Relaxed surfaces of MgZr3N (Cmcm)

Miller indices refer to the conventional cell with roughly a = 3.3 Å, b = 12.2 Å, c = 9.2 Å. A slab's termination, or an adsorbate's site, needn't be the most stable one. Unless it was free, the lattice is the bulk crystal's, which may come from another functional.

A (010) slab (6 Mg, 6 N and 18 Zr atoms), relaxed in r2SCAN:
30
Lattice="3.3195 0 0 0 9.2287 0 0 0 33.1407" pbc="T T F"
Mg 0 6.922 7.471
Zr 0 0.463 9.089
Zr 0 4.152 9.089
Zr 1.66 6.922 9.982
N 1.66 0.018 10.46
N 1.66 4.596 10.46
Zr 1.66 2.307 10.984
Zr 0 4.961 11.913
Zr 0 8.882 11.913
Mg 0 2.307 13.497
Mg 1.66 6.922 13.616
Zr 1.66 0.3 15.112
Zr 1.66 4.314 15.112
Zr 0 6.922 16.211
N 0 0 16.57
N 0 4.614 16.57
Zr 0 2.307 16.93
Zr 1.66 4.915 18.029
Zr 1.66 8.928 18.029
Mg 1.66 2.307 19.525
Mg 0 6.922 19.644
Zr 0 0.347 21.228
Zr 0 4.268 21.228
Zr 1.66 6.922 22.157
N 1.66 4.633 22.681
N 1.66 9.21 22.681
Zr 1.66 2.307 23.159
Zr 0 5.077 24.052
Zr 0 8.766 24.052
Mg 0 2.307 25.669

A (001) slab (4 Mg, 4 N and 12 Zr atoms), relaxed in r2SCAN with the first 10 atoms held:
20
Lattice="3.3195 0 0 1.6598 6.0996 0 0 0 31.4622" pbc="T T F"
Zr 3.32 4.642 12.114
N 0 0 12.426
Zr 1.66 1.458 12.738
Mg 3.32 3.129 14.733
Zr 1.66 5.73 14.733
Zr 1.66 1.458 16.729
N 0 0 17.041
Zr 3.32 4.642 17.353
Zr 3.32 0.37 19.348
Mg 1.66 2.971 19.348
Zr 1.66 1.497 7.556
N 3.32 0.053 7.735
Zr 3.32 4.69 8.132
Zr 3.32 0.392 10.121
Mg 1.66 3.008 10.096
Zr 3.32 4.621 21.389
N 1.66 6.095 21.605
Zr 1.66 1.491 21.967
Zr 1.66 5.799 23.796
Mg 3.32 3.063 24.164

A (021) slab (6 Mg, 6 N and 18 Zr atoms), relaxed in r2SCAN with the first 14 atoms held:
30
Lattice="3.3195 0 0 1.6598 11.0623 0 0 0 30.1534" pbc="T T F"
Zr 1.66 3.941 12.476
Zr 3.32 9.546 12.589
Mg 3.32 6.527 12.77
Zr 3.32 1.156 13.013
N 1.66 10.09 13.977
Zr 1.66 7.961 14.94
Mg 1.66 2.59 15.183
Zr 3.32 10.633 15.364
Zr 3.32 5.176 15.477
N 1.66 6.24 16.521
Zr 3.32 7.304 17.565
Zr 3.32 1.847 17.677
Mg 1.66 9.89 17.859
Zr 1.66 4.519 18.102
Zr 1.66 6.224 7.575
Mg 1.66 3.124 7.659
Zr 3.32 8.708 8.027
N 3.32 6.719 8.965
Zr 3.32 4.586 9.82
Mg 1.66 10.31 10.038
Zr 1.66 7.282 10.328
Zr 1.66 1.835 10.427
N 3.32 2.885 11.436
N 1.66 2.4 19.068
Zr 1.66 0.247 19.829
Zr 3.32 2.83 20.446
Mg 3.32 5.92 20.426
Zr 1.66 8.621 20.623
N 3.32 9.752 21.606
Zr 1.66 11.051 22.252

A (011) slab (6 Mg, 6 N and 18 Zr atoms), relaxed in r2SCAN:
30
Lattice="3.3195 0 0 0 15.2967 0 0 0 25.5935" pbc="T T F"
Zr 0 11.155 7.451
Zr 1.66 8.735 7.982
Mg 1.66 13.402 8.652
Mg 1.66 5.933 9.019
Zr 0 0.677 9.055
N 0 9.696 9.1
N 1.66 2.097 9.381
Zr 0 3.457 9.922
Zr 1.66 10.753 10.123
Zr 0 8.032 10.696
Zr 0 13.748 11.476
Zr 1.66 1.164 11.558
Zr 1.66 5.586 12.153
Mg 0 10.716 12.631
N 0 6.945 12.797
N 1.66 14.593 12.797
Mg 0 3.174 12.962
Zr 1.66 8.304 13.44
Zr 1.66 12.726 14.035
Zr 0 0.142 14.117
Zr 0 5.858 14.897
Zr 1.66 3.136 15.47
Zr 0 10.432 15.672
N 1.66 11.793 16.213
N 0 4.193 16.493
Zr 0 13.213 16.538
Mg 1.66 7.957 16.575
Mg 1.66 0.488 16.942
Zr 1.66 5.155 17.612
Zr 0 2.735 18.143
